Relaxed surfaces of BaZn2Pd2 (I4/mmm)

Miller indices refer to the conventional cell with roughly a = 4.5 Å, c = 10.8 Å. A slab's termination, or an adsorbate's site, needn't be the most stable one. Unless it was free, the lattice is the bulk crystal's, which may come from another functional.

A (103) slab (6 Ba, 12 Pd and 12 Zn atoms), relaxed in r2SCAN:
30
Lattice="4.4274 0 0 -2.2137 8.5626 0 0 0 31.171" pbc="T T F"
Zn 2.21 1.859 8.063
Ba 2.21 5.412 8.586
Zn -0.003 0.459 8.715
Pd -0.004 2.939 8.821
Pd -0.003 8.017 9.048
Zn -0.001 6.584 11.035
Pd 2.213 7.723 11.136
Pd -0.002 4.151 11.19
Ba 2.213 1.68 11.38
Zn 2.211 5.206 12.055
Zn 0.002 3.3 13.573
Pd 0 0.761 13.821
Ba -0.001 6.824 14.235
Pd 2.215 4.23 14.462
Zn 2.214 1.663 14.871
Zn 2.214 8.551 16.3
Pd 2.212 5.984 16.709
Ba 0.001 3.39 16.936
Pd 2.213 0.89 17.35
Zn -0.002 6.913 17.598
Zn 2.216 5.007 19.116
Ba 2.215 8.534 19.791
Pd 2.215 2.491 20.035
Pd 0.002 6.062 19.981
Zn 0.001 3.63 20.136
Pd 0.003 2.197 22.123
Pd 0.004 7.275 22.35
Zn 2.217 1.192 22.456
Ba 2.218 4.802 22.585
Zn 2.217 8.355 23.108

A (112) slab (6 Ba, 12 Pd and 12 Zn atoms), relaxed in r2SCAN:
30
Lattice="6.2462 0 0 0 6.2613 0 0 0 30.7523" pbc="T T F"
Pd 3.536 0 8.194
Ba 4.648 3.131 8.501
Zn 1.54 1.395 8.665
Zn 1.54 4.866 8.665
Pd 5.863 0 9.467
Pd 1.838 3.131 10.453
Ba 3.088 0 11.339
Zn 6.19 1.659 11.366
Zn 6.19 4.602 11.366
Pd 4.195 3.131 11.964
Pd 0.322 0 13.298
Zn 4.682 1.591 13.985
Zn 4.682 4.67 13.985
Ba 1.561 3.131 14.067
Pd 2.784 0 14.734
Pd 4.971 3.131 16.018
Ba 6.194 0 16.685
Zn 3.073 1.54 16.767
Zn 3.073 4.721 16.767
Pd 1.187 3.131 17.454
Pd 3.56 0 18.788
Zn 1.565 1.471 19.386
Ba 4.667 3.131 19.413
Zn 1.565 4.79 19.386
Pd 5.917 0 20.299
Pd 1.893 3.131 21.286
Zn 6.216 1.735 22.087
Zn 6.216 4.526 22.087
Ba 3.107 0 22.252
Pd 4.219 3.131 22.559

A (001) slab (6 Ba, 12 Pd and 12 Zn atoms), relaxed in r2SCAN:
30
Lattice="6.2613 0 0 0 6.2613 0 0 0 32.0151" pbc="T T F"
Ba 0 0 8.254
Pd 3.131 0 9.398
Pd 0 3.131 9.579
Zn 1.775 1.713 10.607
Zn 4.486 1.713 10.607
Zn 1.775 4.548 10.607
Zn 4.486 4.548 10.607
Pd 0 0 11.552
Pd 3.131 3.131 12.267
Ba 0 3.131 13.209
Ba 3.131 0 13.38
Pd 0 0 14.495
Pd 3.131 3.131 15.001
Zn 1.383 1.565 16.008
Zn 4.878 1.565 16.008
Zn 1.383 4.696 16.008
Zn 4.878 4.696 16.008
Pd 3.131 0 17.014
Pd 0 3.131 17.52
Ba 3.131 3.131 18.635
Ba 0 0 18.806
Pd 3.131 0 19.748
Pd 0 3.131 20.463
Zn 1.775 1.417 21.408
Zn 4.486 1.417 21.408
Zn 1.775 4.844 21.408
Zn 4.486 4.844 21.408
Pd 0 0 22.437
Pd 3.131 3.131 22.618
Ba 0 3.131 23.762

A (110) slab (10 Ba, 20 Pd and 20 Zn atoms), relaxed in r2SCAN:
50
Lattice="6.2613 0 0 0 10.8101 0 0 0 31.4531" pbc="T T F"
Zn 1.565 2.703 8.112
Zn 4.696 2.703 8.112
Ba 0 5.721 9.33
Ba 3.131 10.494 9.33
Pd 0 1.291 9.398
Pd 3.131 4.114 9.398
Pd 3.131 6.787 9.819
Pd 0 9.428 9.819
Zn 1.565 2.703 10.894
Zn 4.696 2.703 10.894
Zn 1.565 8.108 11.268
Zn 4.696 8.108 11.268
Pd 3.131 1.511 12.531
Pd 0 3.894 12.531
Ba 0 0.069 12.593
Ba 3.131 5.336 12.593
Pd 0 6.66 12.669
Pd 3.131 9.555 12.669
Zn 1.565 8.108 14.136
Zn 4.696 8.108 14.136
Zn 1.565 2.703 14.188
Zn 4.696 2.703 14.188
Ba 3.131 0 15.727
Ba 0 5.405 15.727
Pd 3.131 6.805 15.698
Pd 0 9.41 15.698
Pd 0 1.4 15.755
Pd 3.131 4.005 15.755
Zn 1.565 2.703 17.317
Zn 4.696 2.703 17.317
Zn 1.565 8.108 17.265
Zn 4.696 8.108 17.265
Pd 3.131 1.255 18.784
Pd 0 4.15 18.784
Ba 3.131 5.474 18.86
Pd 0 6.916 18.923
Pd 3.131 9.299 18.923
Ba 0 10.741 18.86
Zn 1.565 2.703 20.185
Zn 4.696 2.703 20.185
Zn 1.565 8.108 20.559
Zn 4.696 8.108 20.559
Pd 0 1.382 21.634
Pd 3.131 4.023 21.634
Ba 3.131 0.316 22.123
Ba 0 5.089 22.123
Pd 3.131 6.696 22.055
Pd 0 9.519 22.055
Zn 1.565 8.108 23.341
Zn 4.696 8.108 23.341

A (102) slab (12 Ba, 24 Pd and 24 Zn atoms), relaxed in r2SCAN:
60
Lattice="8.8547 0 0 0 13.9737 0 0 0 26.0751" pbc="T T F"
Zn 6.641 2.287 8.08
Ba 2.214 5.568 8.149
Zn 2.214 2.031 8.205
Pd 0.045 3.181 8.853
Pd 4.382 3.181 8.853
Pd 2.214 13.556 8.905
Pd 6.641 0.002 9.205
Zn 0.112 0.766 9.5
Zn 4.315 0.766 9.5
Ba 4.456 11.199 9.572
Ba 8.826 11.199 9.572
Zn 4.556 7.658 9.803
Zn 8.726 7.658 9.803
Pd 2.214 8.497 10.324
Pd 0.029 5.259 10.603
Pd 4.398 5.259 10.603
Pd 6.641 8.914 10.566
Zn 6.641 6.386 10.983
Ba 6.641 2.802 11.287
Ba 2.214 2.741 11.412
Zn 2.214 13.178 11.37
Zn 2.214 6.207 11.489
Zn 6.641 13.122 11.506
Pd 2.214 10.713 12.017
Pd 4.439 0.321 12.084
Pd 8.843 0.321 12.084
Pd 6.641 10.854 12.54
Zn 0.095 11.883 12.943
Zn 4.332 11.883 12.943
Ba 4.445 8.363 13.038
Ba 8.837 8.363 13.038
Zn 0.095 4.843 13.132
Zn 4.332 4.843 13.132
Pd 6.641 5.872 13.535
Pd 4.439 2.431 13.991
Pd 8.843 2.431 13.991
Pd 2.214 6.013 14.059
Zn 6.641 3.603 14.569
Zn 2.214 10.519 14.586
Ba 2.214 0.01 14.663
Zn 2.214 3.547 14.705
Ba 6.641 13.923 14.788
Zn 6.641 10.339 15.092
Pd 6.641 7.811 15.509
Pd 0.029 11.467 15.472
Pd 4.398 11.467 15.472
Pd 2.214 8.228 15.751
Zn 4.556 9.067 16.272
Zn 8.726 9.067 16.272
Ba 4.456 5.527 16.503
Ba 8.826 5.527 16.503
Zn 0.112 1.985 16.576
Zn 4.315 1.985 16.576
Pd 6.641 2.75 16.87
Pd 2.214 3.17 17.17
Pd 0.045 13.545 17.222
Pd 4.382 13.545 17.222
Zn 2.214 0.721 17.87
Ba 2.214 11.157 17.926
Zn 6.641 0.465 17.995
